Relaxed crystal structures

Na4AgCl6 (Cc), relaxed in r2SCAN+rVV10:
{"group": "Cc", "cell": {"a": 11.81, "b": 6.717, "c": 12.777, "beta": 93.14}, "sites": [["Na", "4a", 0, 0.1712, 0], ["Na", "4a", 0.1559, 0.331, 0.7354], ["Na", "4a", 0.1571, 0.3108, 0.4736], ["Na", "4a", 0.3322, 0.1768, 0.9706], ["Ag", "4a", 0.3264, 0.167, 0.234], ["Cl", "4a", 0.1576, 0.0186, 0.861], ["Cl", "4a", 0.1846, 0.3423, 0.1097], ["Cl", "4a", 0.3223, 0.4585, 0.3548], ["Cl", "4a", 0.3256, 0.1344, 0.6197], ["Cl", "4a", 0.4821, 0.0172, 0.3526], ["Cl", "4a", 0.4982, 0.321, 0.0985]]}

AgCl (Fm-3m), relaxed in r2SCAN+rVV10:
{"group": "Fm-3m", "cell": {"a": 5.499}, "sites": [["Ag", "4a", 0, 0, 0], ["Cl", "4b", 0.5, 0.5, 0.5]]}

Cs2AgCl3 (Pnma), relaxed in r2SCAN+rVV10:
{"group": "Pnma", "cell": {"a": 13.09, "b": 4.509, "c": 13.687}, "sites": [["Ag", "4c", 0.2547, 0.25, 0.1994], ["Cs", "4c", 0.173, 0.25, 0.4811], ["Cs", "4c", 0.5127, 0.25, 0.673], ["Cl", "4c", 0.137, 0.25, 0.049], ["Cl", "4c", 0.4421, 0.25, 0.1406], ["Cl", "4c", 0.2765, 0.25, 0.7895]]}

Ag6VCl8 (Fm-3m), relaxed in r2SCAN+rVV10:
{"group": "Fm-3m", "cell": {"a": 10.945}, "sites": [["V", "4a", 0, 0, 0], ["Ag", "24d", 0, 0.25, 0.25], ["Cl", "8c", 0.25, 0.25, 0.25], ["Cl", "24e", 0.2291, 0, 0]]}

Na4Ag2VCl8 (I4/mmm), relaxed in r2SCAN+rVV10:
{"group": "I4/mmm", "cell": {"a": 7.786, "c": 10.984}, "sites": [["V", "2a", 0, 0, 0], ["Ag", "4c", 0, 0.5, 0], ["Na", "8f", 0.25, 0.25, 0.25], ["Cl", "4d", 0, 0.5, 0.25], ["Cl", "4e", 0, 0, 0.2285], ["Cl", "8h", 0.2281, 0.2281, 0]]}

Na4Ag2FeCl8 (I4/mmm), relaxed in r2SCAN+rVV10:
{"group": "I4/mmm", "cell": {"a": 7.786, "c": 10.977}, "sites": [["Fe", "2a", 0, 0, 0], ["Ag", "4c", 0, 0.5, 0], ["Na", "8f", 0.25, 0.25, 0.25], ["Cl", "4d", 0, 0.5, 0.25], ["Cl", "4e", 0, 0, 0.2243], ["Cl", "8h", 0.2289, 0.2289, 0]]}

Na4Ag2MnCl8 (I4/mmm), relaxed in r2SCAN+rVV10:
{"group": "I4/mmm", "cell": {"a": 7.794, "c": 11.013}, "sites": [["Mn", "2a", 0, 0, 0], ["Ag", "4c", 0, 0.5, 0], ["Na", "8f", 0.25, 0.25, 0.25], ["Cl", "4d", 0, 0.5, 0.25], ["Cl", "4e", 0, 0, 0.2307], ["Cl", "8h", 0.232, 0.232, 0]]}

AgCu3Cl4 (I-42m), relaxed in r2SCAN:
{"group": "I-42m", "cell": {"a": 5.544, "c": 10.86}, "sites": [["Ag", "2a", 0, 0, 0], ["Cu", "2b", 0, 0, 0.5], ["Cu", "4d", 0, 0.5, 0.25], ["Cl", "8i", 0.2711, 0.2711, 0.1351]]}

Na4Ag2SnCl8 (I4/mmm), relaxed in r2SCAN+rVV10:
{"group": "I4/mmm", "cell": {"a": 7.869, "c": 11.167}, "sites": [["Sn", "2a", 0, 0, 0], ["Ag", "4c", 0, 0.5, 0], ["Na", "8f", 0.25, 0.25, 0.25], ["Cl", "4d", 0, 0.5, 0.25], ["Cl", "4e", 0, 0, 0.2514], ["Cl", "8h", 0.2541, 0.2541, 0]]}

Ag6CrCl8 (I4/mmm), relaxed in r2SCAN:
{"group": "I4/mmm", "cell": {"a": 7.745, "c": 11.236}, "sites": [["Cr", "2a", 0, 0, 0], ["Ag", "4c", 0, 0.5, 0], ["Ag", "8f", 0.25, 0.25, 0.25], ["Cl", "4d", 0, 0.5, 0.25], ["Cl", "4e", 0, 0, 0.2522], ["Cl", "8h", 0.2211, 0.2211, 0]]}

Na2AgMoCl6 (P-31c), relaxed in r2SCAN+rVV10:
{"group": "P-31c", "cell": {"a": 6.771, "c": 12.103}, "sites": [["Mo", "2c", "1/3", "2/3", 0.25], ["Ag", "2a", 0, 0, 0.25], ["Na", "4f", "1/3", "2/3", 0.5397], ["Cl", "12i", 0.3182, 0.3662, 0.1303]]}

Na2AgTiCl6 (P-31c), relaxed in r2SCAN:
{"group": "P-31c", "cell": {"a": 6.824, "c": 12.142}, "sites": [["Ti", "2c", "1/3", "2/3", 0.25], ["Ag", "2a", 0, 0, 0.25], ["Na", "4f", "1/3", "2/3", 0.5385], ["Cl", "12i", 0.3191, 0.3695, 0.1329]]}

AgFeCl3 (R-3), relaxed in r2SCAN:
{"group": "R-3", "cell": {"a": 6.465, "c": 18.095}, "sites": [["Ag", "6c", 0, 0, 0.3611], ["Fe", "6c", 0, 0, 0.1626], ["Cl", "18f", 0.3271, 0.0331, 0.2441]]}

Ag3TiCl6 (P-31c), relaxed in r2SCAN:
{"group": "P-31c", "cell": {"a": 6.773, "c": 11.851}, "sites": [["Ti", "2c", "1/3", "2/3", 0.25], ["Ag", "2a", 0, 0, 0.25], ["Ag", "4f", "1/3", "2/3", 0.5546], ["Cl", "12i", 0.3194, 0.3677, 0.1293]]}

Na12Ag3InCl16 (Im-3m), relaxed in r2SCAN+rVV10:
{"group": "Im-3m", "cell": {"a": 11.236}, "sites": [["In", "2a", 0, 0, 0], ["Ag", "6b", 0, 0.5, 0.5], ["Na", "24h", 0, 0.2531, 0.2531], ["Cl", "12e", 0.2655, 0, 0], ["Cl", "12d", 0.25, 0, 0.5], ["Cl", "8c", 0.25, 0.25, 0.25]]}

Na12Ag3GaCl16 (Im-3m), relaxed in r2SCAN+rVV10:
{"group": "Im-3m", "cell": {"a": 11.166}, "sites": [["Ga", "2a", 0, 0, 0], ["Ag", "6b", 0, 0.5, 0.5], ["Na", "24h", 0, 0.2517, 0.2517], ["Cl", "12e", 0.2591, 0, 0], ["Cl", "12d", 0.25, 0, 0.5], ["Cl", "8c", 0.25, 0.25, 0.25]]}

Na4Ag2MnCl8 (C2/m), relaxed in r2SCAN+rVV10:
{"group": "C2/m", "cell": {"a": 13.435, "b": 7.829, "c": 7.776, "beta": 124.78}, "sites": [["Na", "2a", 0, 0, 0], ["Na", "2d", 0, 0.5, 0.5], ["Na", "4e", 0.25, 0.25, 0], ["Ag", "4f", 0.25, 0.25, 0.5], ["Mn", "2c", 0, 0, 0.5], ["Cl", "4i", 0.2317, 0, 0.7304], ["Cl", "4i", 0.2502, 0, 0.2497], ["Cl", "8j", 0, 0.2308, 0.7313]]}

Na4Ag2MnCl8 (Pmmm), relaxed in r2SCAN+rVV10:
{"group": "Pmmm", "cell": {"a": 7.965, "b": 10.985, "c": 3.832}, "sites": [["Mn", "1a", 0, 0, 0], ["Ag", "1e", 0, 0.5, 0], ["Ag", "1f", 0.5, 0.5, 0], ["Na", "4z", 0.2592, 0.2489, 0.5], ["Cl", "2j", 0.214, 0, 0.5], ["Cl", "2l", 0.2341, 0.5, 0.5], ["Cl", "2m", 0, 0.2318, 0], ["Cl", "2o", 0.5, 0.2624, 0]]}

Na4Ag2MnCl8 (P4/nmm), relaxed in r2SCAN+rVV10:
{"group": "P4/nmm", "origin": 2, "cell": {"a": 7.798, "c": 11.025}, "sites": [["Ag", "4d", 0, 0, 0], ["Na", "4e", 0, 0, 0.5], ["Na", "4f", 0.75, 0.25, 0.2475], ["Mn", "2c", 0.25, 0.25, 0.2476], ["Cl", "2a", 0.75, 0.25, 0], ["Cl", "2b", 0.75, 0.25, 0.5], ["Cl", "2c", 0.25, 0.25, 0.0155], ["Cl", "2c", 0.25, 0.25, 0.4798], ["Cl", "8j", 0.0189, 0.0189, 0.2486]]}
